Relaxed structures: Im-3m Nb(100) on Fm-3m BaTe(100)

9 cells of Nb(100) on 4 of BaTe(100), with [010] along [011]; the film is strained by +0.5% and +0.5% in the plane and −0.5% along its normal. The learned potential PET-MAD placed the film on the substrate, for up to three pairs of terminations. DFT then relaxed up to 6 Å on each side of the interface, with the rest of the substrate held and the rest of the film rigid, and the same atoms of each slab alone.

The interface (Ba24Nb63Te24), relaxed in r2SCAN+rVV10:
111
Lattice="9.9285 0 0 0 9.9285 0 0 0 43.2" pbc="T T F"
Te 0.005 0.005 6.653
Te 4.969 0.005 6.653
Ba 2.488 2.485 6.732
Ba 7.453 2.485 6.732
Te 0.005 4.969 6.653
Te 4.969 4.969 6.653
Ba 2.488 7.449 6.732
Ba 7.453 7.449 6.732
Ba 0.006 0.006 10.133
Ba 4.971 0.006 10.133
Ba 0.006 4.97 10.133
Ba 4.971 4.97 10.133
Te 2.486 2.489 10.154
Te 7.45 2.489 10.154
Te 2.486 7.453 10.154
Te 7.45 7.453 10.154
Te 0 0 13.656
Te 4.964 0 13.656
Ba 2.482 2.482 13.656
Ba 7.446 2.482 13.656
Te 0 4.964 13.656
Te 4.964 4.964 13.656
Ba 2.482 7.446 13.656
Ba 7.446 7.446 13.656
Ba 0 0 17.166
Ba 4.964 0 17.166
Te 2.482 2.482 17.166
Te 7.446 2.482 17.166
Ba 0 4.964 17.166
Ba 4.964 4.964 17.166
Te 2.482 7.446 17.166
Te 7.446 7.446 17.166
Ba 7.445 2.477 20.617
Ba 2.481 2.477 20.684
Te 0.008 4.972 20.659
Te 4.95 4.968 20.66
Ba 2.481 7.442 20.672
Ba 7.445 7.441 20.683
Te 0.011 9.915 20.66
Te 4.954 9.911 20.659
Ba 4.97 0.089 24.114
Te 7.443 2.474 24.053
Ba 5.059 4.947 24.114
Ba 9.919 4.856 24.113
Ba 9.826 9.926 24.116
Te 2.478 2.469 24.24
Te 7.445 7.435 24.237
Te 2.482 7.435 24.746
Nb 1.067 2.305 26.93
Nb 3.893 2.634 26.922
Nb 7.609 6.02 26.923
Nb 7.279 8.843 26.923
Nb 7.441 2.467 26.985
Nb 3.731 5.732 27.004
Nb 0.782 6.179 27.006
Nb 4.19 8.679 27.003
Nb 1.238 9.121 27.009
Nb 5.801 0.79 28.416
Nb 9.136 0.815 28.415
Nb 5.776 4.126 28.414
Nb 9.109 4.149 28.414
Nb 2.573 0.815 28.554
Nb 2.412 4.126 28.559
Nb 5.804 7.354 28.558
Nb 9.115 7.516 28.555
Nb 2.496 7.438 28.691
Nb 7.466 2.476 30.081
Nb 0.803 2.5 30.154
Nb 4.195 2.451 30.154
Nb 4.181 5.729 30.177
Nb 7.443 5.743 30.154
Nb 0.792 5.759 30.177
Nb 4.215 9.121 30.177
Nb 7.494 9.135 30.154
Nb 0.822 9.15 30.178
Nb 2.512 0.826 31.788
Nb 5.821 0.826 31.788
Nb 9.131 0.826 31.788
Nb 2.512 4.136 31.788
Nb 5.821 4.136 31.788
Nb 9.131 4.136 31.788
Nb 2.512 7.445 31.788
Nb 5.821 7.445 31.788
Nb 9.131 7.445 31.788
Nb 0.858 2.482 33.444
Nb 4.167 2.482 33.444
Nb 7.477 2.482 33.444
Nb 0.858 5.791 33.444
Nb 4.167 5.791 33.444
Nb 7.477 5.791 33.444
Nb 0.858 9.101 33.444
Nb 4.167 9.101 33.444
Nb 7.477 9.101 33.444
Nb 2.51 0.824 35.099
Nb 5.82 0.824 35.099
Nb 9.129 0.824 35.099
Nb 2.51 4.133 35.099
Nb 5.82 4.133 35.099
Nb 9.129 4.133 35.099
Nb 2.51 7.443 35.099
Nb 5.82 7.443 35.099
Nb 9.129 7.443 35.099
Nb 0.853 2.475 36.552
Nb 4.163 2.475 36.552
Nb 7.472 2.475 36.552
Nb 0.853 5.784 36.552
Nb 4.163 5.784 36.552
Nb 7.472 5.784 36.552
Nb 0.853 9.094 36.552
Nb 4.163 9.094 36.552
Nb 7.472 9.094 36.552

The strained slab of Im-3m Nb(100) alone (Nb63), relaxed in r2SCAN+rVV10:
63
Lattice="9.9285 0 0 0 9.9285 0 0 0 23.04" pbc="T T F"
Nb 0.848 2.471 6.806
Nb 4.157 2.471 6.806
Nb 7.467 2.471 6.806
Nb 0.848 5.781 6.806
Nb 4.157 5.781 6.806
Nb 7.467 5.781 6.806
Nb 0.848 9.09 6.806
Nb 4.157 9.09 6.806
Nb 7.467 9.09 6.806
Nb 2.503 0.819 8.228
Nb 5.812 0.819 8.228
Nb 9.122 0.819 8.228
Nb 2.503 4.128 8.228
Nb 5.812 4.128 8.228
Nb 9.122 4.128 8.228
Nb 2.503 7.438 8.228
Nb 5.812 7.438 8.228
Nb 9.122 7.438 8.228
Nb 0.849 2.475 9.889
Nb 4.159 2.475 9.889
Nb 7.468 2.475 9.889
Nb 0.849 5.785 9.889
Nb 4.159 5.785 9.889
Nb 7.468 5.785 9.889
Nb 0.849 9.094 9.889
Nb 4.159 9.094 9.889
Nb 7.468 9.094 9.889
Nb 2.506 0.822 11.517
Nb 5.816 0.822 11.517
Nb 9.125 0.822 11.517
Nb 2.506 4.132 11.517
Nb 5.816 4.132 11.517
Nb 9.125 4.132 11.517
Nb 2.506 7.441 11.517
Nb 5.816 7.441 11.517
Nb 9.125 7.441 11.517
Nb 0.852 2.478 13.172
Nb 4.162 2.478 13.172
Nb 7.471 2.478 13.172
Nb 0.852 5.787 13.172
Nb 4.162 5.787 13.172
Nb 7.471 5.787 13.172
Nb 0.852 9.097 13.172
Nb 4.162 9.097 13.172
Nb 7.471 9.097 13.172
Nb 2.505 0.82 14.828
Nb 5.814 0.82 14.828
Nb 9.124 0.82 14.828
Nb 2.505 4.129 14.828
Nb 5.814 4.129 14.828
Nb 9.124 4.129 14.828
Nb 2.505 7.439 14.828
Nb 5.814 7.439 14.828
Nb 9.124 7.439 14.828
Nb 0.848 2.471 16.281
Nb 4.157 2.471 16.281
Nb 7.467 2.471 16.281
Nb 0.848 5.78 16.281
Nb 4.157 5.78 16.281
Nb 7.467 5.78 16.281
Nb 0.848 9.09 16.281
Nb 4.157 9.09 16.281
Nb 7.467 9.09 16.281
